Relaxed structures: amorphous Co70B23C7

A learned potential made each cell by melting and quenching, and DFT then relaxed it at 0 K.

A cell of the glass, with its volume free (B23C7Co69), relaxed in r2SCAN:
99
Lattice="9.6828 0 0 0 9.6828 0 0 0 9.6828" pbc="T T T"
Co 7.16 3.06 0.143
B 1.955 8.124 0.117
Co 0.919 6.165 0.16
Co 5.455 7.758 0.187
Co 9.295 0.815 0.343
Co 7.795 8.302 0.52
C 6.194 9.429 0.537
Co 4.382 3.288 0.559
Co 4.853 1.009 0.835
Co 2.044 0.565 1.003
Co 8.832 4.474 0.982
B 5.987 4.152 1.329
B 8.633 2.39 1.452
Co 0.949 2.634 1.547
Co 0.457 8.49 1.502
Co 7.164 0.946 1.682
Co 3.667 5.464 1.695
Co 6.298 6.003 1.72
C 4.712 7.082 1.73
B 2.821 3.638 1.772
B 5.767 2.463 1.868
Co 2.961 7.916 1.919
B 3.686 0.111 2.174
Co 1.248 4.972 2.159
Co 8.959 6.56 2.227
Co 5.438 8.773 2.329
B 8.219 8.819 2.403
Co 3.266 1.982 2.727
Co 9.312 0.934 2.812
Co 7.424 3.34 2.78
C 9.133 4.699 2.868
B 1.274 7.43 2.971
Co 4.973 3.93 3.057
C 1.343 1.821 3.221
B 2.579 6.233 3.288
Co 1.798 9.657 3.332
Co 4.704 6.642 3.613
Co 7.191 7.248 3.59
B 6.33 5.227 3.727
Co 5.677 1.618 3.771
Co 0.086 3.176 3.811
Co 2.725 4.195 3.812
Co 7.355 0.064 3.992
Co 9.428 8.371 3.956
Co 4.004 9.575 4.18
Co 0.713 6.012 4.317
B 5.687 8.358 4.299
B 7.925 2.113 4.426
Co 8.162 4.996 4.433
B 4.133 2.695 4.508
Co 2.362 7.822 4.727
Co 2.193 2.062 4.922
B 8.547 6.846 5.058
Co 6.232 3.505 5.203
Co 9.522 0.836 5.305
B 5.701 0.035 5.413
Co 3.257 5.808 5.363
Co 6.097 6.026 5.581
Co 1.306 4.073 5.7
Co 7.152 8.304 5.799
Co 2.058 0.057 5.981
Co 4.557 7.905 5.957
Co 4.327 1.321 6.087
Co 8.786 3.141 6.076
Co 7.087 1.313 6.229
B 1.5 6.416 6.174
Co 3.769 3.64 6.31
Co 0.162 7.942 6.263
Co 9.408 5.483 6.537
C 5.526 4.516 6.656
B 7.9 6.674 6.737
C 0.362 9.583 7.087
Co 7.286 4.666 7.349
Co 4.363 5.788 7.38
Co 2.42 7.73 7.443
B 3.509 9.529 7.4
Co 1.793 2.682 7.458
Co 5.549 9.468 7.568
Co 9.241 1.467 7.745
Co 2.113 5.164 7.676
B 7.686 2.705 7.794
Co 5.642 2.901 7.799
B 0.7 6.615 7.829
Co 6.353 7.096 7.819
Co 8.052 8.957 7.756
B 4.412 7.771 8.051
Co 1.679 0.411 8.338
B 3.723 3.948 8.443
Co 9.522 3.885 8.438
Co 3.731 1.73 8.456
Co 8.509 6.27 8.761
Co 0.254 8.288 8.786
Co 7.016 0.958 8.903
Co 5.74 5.072 9.207
B 1.032 2.138 9.255
Co 3.584 9.083 9.348
Co 3.272 6.524 9.398
C 6.902 6.605 9.636
Co 2.076 3.975 9.656

A cell of the glass, with its volume free (B23C7Co71), relaxed in r2SCAN:
101
Lattice="9.7605 0 0 0 9.7605 0 0 0 9.7605" pbc="T T T"
Co 4.553 9.317 0.141
Co 1.522 0.122 0.293
Co 9.156 1.512 0.348
C 1.564 6.206 0.272
B 7.285 7.596 0.438
Co 4.882 4.682 0.538
Co 7.276 5.581 0.46
Co 1.387 2.727 0.79
Co 7.223 3.227 0.774
Co 9.74 5.092 0.881
Co 3.329 7.295 1.146
Co 9.082 8.97 1.064
B 3.559 3.318 1.174
C 9.167 3.252 1.193
Co 2.396 4.925 1.327
Co 3.373 1.289 1.499
B 5.47 0.991 1.647
Co 5.618 7.027 1.596
Co 6.755 9.16 1.64
Co 0.93 7.258 1.729
B 2.535 9.171 1.919
B 6.118 5.007 2.055
Co 0.652 1.124 2.332
Co 7.842 1.664 2.408
Co 5.276 2.832 2.45
Co 7.977 7.185 2.372
Co 4.471 9.108 2.622
Co 0.324 3.626 2.837
Co 7.99 4.688 2.767
B 9.713 5.837 2.825
B 0.878 8.945 2.784
Co 4.193 5.091 2.907
Co 2.589 3.062 2.973
B 4.345 7.086 3.187
B 4.317 1.307 3.395
C 6.134 4.261 3.476
Co 2.575 7.888 3.507
B 6.648 8.414 3.501
Co 8.497 9.433 3.493
Co 1.836 5.552 3.625
Co 2.458 0.601 3.728
Co 6.186 0.696 3.849
Co 6.195 6.218 3.841
C 8.564 6.229 3.933
Co 0.276 7.472 4.122
Co 9.457 1.782 4.336
Co 7.196 2.935 4.351
B 0.547 9.67 4.401
C 9.109 3.66 4.565
B 3.152 4.397 4.571
Co 5.15 8.197 4.77
Co 3.646 2.497 4.966
Co 1.301 3.5 5.028
Co 3.801 6.342 5.085
Co 7.832 7.617 5.064
Co 5.209 4.335 5.175
B 1.818 6.875 5.22
Co 7.962 5.086 5.329
Co 4.075 0.297 5.641
Co 1.934 8.88 5.627
Co 1.617 1.385 5.929
Co 5.743 2.002 5.946
Co 0.491 5.459 5.93
Co 9.057 0.175 6.065
Co 6.555 9.446 6.081
Co 6.067 6.369 6.348
Co 8.955 2.978 6.417
B 6.802 3.71 6.35
Co 2.798 4.629 6.605
Co 0.142 7.661 6.742
B 8.193 6.539 6.77
B 4.251 6.016 7.141
Co 2.491 7.093 7.077
B 7.996 8.383 7.089
B 1.147 3.534 7.249
Co 4.724 8.172 7.161
Co 3.471 2.185 7.281
B 1.017 9.4 7.419
B 7.44 0.575 7.636
Co 4.994 4.166 7.67
Co 5.235 0.741 7.827
Co 7.383 4.993 7.829
Co 2.903 9.573 7.906
Co 6.973 2.616 8.025
B 8.727 1.648 8.07
Co 1.067 1.601 8.185
Co 0.857 5.522 8.259
Co 9.14 9.452 8.494
Co 6.662 8.67 8.623
Co 9.388 3.494 8.745
Co 8.531 7.072 8.711
Co 2.594 3.58 8.843
Co 5.379 6.661 8.935
B 3.508 7.89 8.851
C 8.833 5.287 9.029
Co 3.16 5.85 8.951
Co 1.325 7.824 9.01
C 6.197 4.037 9.121
B 3.035 1.375 9.21
Co 4.848 2.36 9.6
Co 6.857 0.952 9.753

A cell of the glass, with its volume free (B23C7Co69), relaxed in r2SCAN:
99
Lattice="9.6613 0 0 0 9.6613 0 0 0 9.6613" pbc="T T T"
Co 2.555 0.443 0.026
Co 7.38 9.171 0.047
Co 0.124 9.639 0.149
Co 6.873 1.99 0.224
Co 1.263 5.902 0.274
Co 9.277 2.516 0.386
Co 5.224 7.702 0.442
Co 8.793 7.211 0.651
Co 4.584 5.098 0.758
Co 4.405 2.675 0.857
Co 1.85 2.566 0.959
Co 6.771 5.754 1.037
B 6.079 3.693 1.209
B 3.51 8.841 1.244
Co 5.594 0.366 1.535
Co 1.205 8.033 1.63
C 8.745 8.869 1.593
Co 3.324 6.803 1.766
Co 0.351 4.353 1.947
Co 8.131 0.972 1.985
B 8.44 5.585 2.003
Co 2.798 4.423 2.075
B 5.393 6.552 2.172
Co 1.037 0.664 2.286
Co 3.436 1.1 2.316
Co 7.681 3.709 2.254
B 1.537 6 2.286
Co 6.952 8.097 2.301
B 4.776 8.248 2.361
B 9.406 2.504 2.497
Co 5.213 4.542 2.948
B 3.81 2.95 3.002
Co 5.704 2.137 3.144
Co 2.986 8.742 3.242
Co 9.598 6.44 3.347
Co 1.698 2.697 3.389
B 7.013 0.29 3.454
Co 9.049 8.867 3.46
B 7.693 2.336 3.647
Co 7.071 5.928 3.613
B 1.443 4.776 3.688
B 1.181 8.155 3.681
Co 4.888 7.04 4.027
Co 5.144 9.515 3.997
Co 2.394 6.553 4.054
Co 9.322 1.49 4.271
Co 9.282 3.916 4.27
Co 3.565 1.636 4.67
Co 3.37 4.123 4.662
Co 1.453 0.266 4.776
B 5.27 5.161 4.837
Co 7.175 8.244 4.801
Co 6.799 3.717 4.896
Co 6.929 1.189 5.236
Co 8.512 6.008 5.443
Co 0.497 7.648 5.5
B 5.239 2.425 5.572
Co 1.28 5.189 5.708
B 5.287 8.275 5.662
Co 3.135 8.526 5.668
Co 1.581 2.769 5.79
Co 3.797 6.14 5.983
C 2.118 6.934 6.009
Co 8.864 9.558 5.99
C 9.295 4.386 6.141
Co 6.225 6.449 6.106
Co 4.786 0.535 6.357
Co 8.749 2.568 6.357
B 2.455 0.867 6.455
B 0.607 1.159 6.503
Co 5.064 4.201 6.611
B 8.17 7.661 6.6
B 2.894 4.305 6.811
Co 6.824 9.187 7.144
Co 3.645 2.385 7.255
Co 7.758 4.607 7.258
Co 6.413 2.171 7.373
Co 4.649 8.082 7.554
Co 1.209 9.117 7.57
C 6.176 5.412 7.706
Co 2.133 6.11 7.736
B 3.223 9.462 7.728
Co 9.416 6.511 7.807
Co 0.534 4.157 7.916
Co 8.625 0.985 8.124
B 8.827 8.495 8.166
Co 1.331 1.972 8.25
Co 4.512 5.935 8.27
B 8.087 3.007 8.418
Co 7.08 6.975 8.449
C 5.938 8.653 8.705
Co 4.969 0.724 8.831
Co 6.073 3.979 8.895
Co 2.914 4.051 8.906
C 3.193 2.148 9.112
B 0.776 7.76 9.09
Co 2.832 7.84 9.206
Co 8.593 4.774 9.589
C 3.097 5.914 9.571

A cell of the glass, with its volume free (B23C7Co71), relaxed in r2SCAN:
101
Lattice="9.7476 0 0 0 9.7476 0 0 0 9.7476" pbc="T T T"
Co 4.321 6.341 0.001
Co 7.899 3.769 0.124
B 3.624 8.464 0.411
Co 0.323 4.848 0.501
Co 5.696 4.396 0.562
Co 6.082 8.16 0.565
B 0.478 9.714 0.816
Co 2.187 7.096 1.014
Co 8.799 1.542 1.094
Co 6.48 2.026 1.053
Co 4.04 2.761 1.137
Co 4.66 0.33 1.311
Co 7.886 6.052 1.302
Co 2.558 4.745 1.396
B 5.817 6.246 1.442
Co 8.417 8.755 1.378
Co 1.459 2.052 1.75
B 0.6 8.149 1.844
Co 2.367 9.44 1.811
Co 4.362 7.692 2.184
Co 8.945 3.911 2.366
Co 0.594 6.063 2.491
B 3.246 1.28 2.648
B 1.182 4.061 2.609
Co 4.506 5.195 2.57
C 8.15 0.367 2.685
Co 6.642 4.03 2.678
B 2.947 6.386 2.676
Co 6.44 9.391 2.809
Co 0.246 0.238 2.939
Co 5.243 1.886 3.05
Co 2.934 3.132 3.325
B 8.476 5.825 3.267
Co 6.515 6.575 3.34
Co 7.862 2.09 3.43
Co 8.943 7.798 3.487
Co 1.893 7.837 3.613
C 5.346 8.139 3.717
B 4.781 3.656 3.759
Co 4.105 9.579 3.902
Co 2.225 5.252 4.075
Co 0.513 3.264 4.347
B 5.637 5.077 4.294
Co 2.021 1.124 4.46
Co 4.262 6.791 4.568
Co 8.006 4.565 4.681
Co 8.276 9.724 4.694
B 0.139 1.205 4.944
B 7.915 6.69 4.902
Co 6.147 0.886 4.982
Co 6.177 3.243 5.118
Co 0.174 6.237 5.056
Co 4.055 2.139 5.216
Co 6.478 8.185 5.188
B 2.377 3.28 5.29
Co 0.688 8.742 5.377
B 2.164 6.683 5.532
C 3.351 0.454 5.576
Co 4.11 4.503 5.584
Co 8.312 2.28 5.758
Co 3.162 8.395 5.943
Co 6.277 5.941 6.03
B 9.407 4.122 6.061
Co 1.66 4.806 6.41
B 8.378 5.704 6.367
Co 0.998 2.404 6.524
B 5.015 7.697 6.453
Co 8.575 7.813 6.618
Co 9.256 0.504 6.85
C 5.135 3.167 6.762
Co 6.969 0.051 6.938
B 6.358 2.087 6.871
Co 1.976 0.246 7.079
Co 4.592 0.782 7.069
Co 7.414 3.983 7.143
Co 3.676 6.342 7.071
Co 1.27 7.148 7.373
Co 3.316 3.213 7.493
Co 6.425 7.657 7.886
B 0.343 8.8 7.865
C 2.064 1.885 8.008
Co 5.377 4.915 7.977
Co 9.684 3.96 8.08
Co 4.259 8.538 8.257
Co 7.865 1.902 8.405
C 0.341 5.782 8.433
Co 8.18 5.895 8.359
Co 5.382 2.641 8.731
Co 2.215 5.312 8.736
B 2.794 7.26 8.773
Co 0.489 1.239 8.889
Co 8.335 9.325 8.885
Co 5.982 0.406 9.041
Co 3.387 1.057 9.198
Co 1.821 8.92 9.208
B 3.812 4.203 9.385
Co 1.911 3.096 9.473
B 6.43 6.193 9.475
B 7.79 7.454 9.521
Co 0.037 7.297 9.591
C 9.654 2.877 9.71
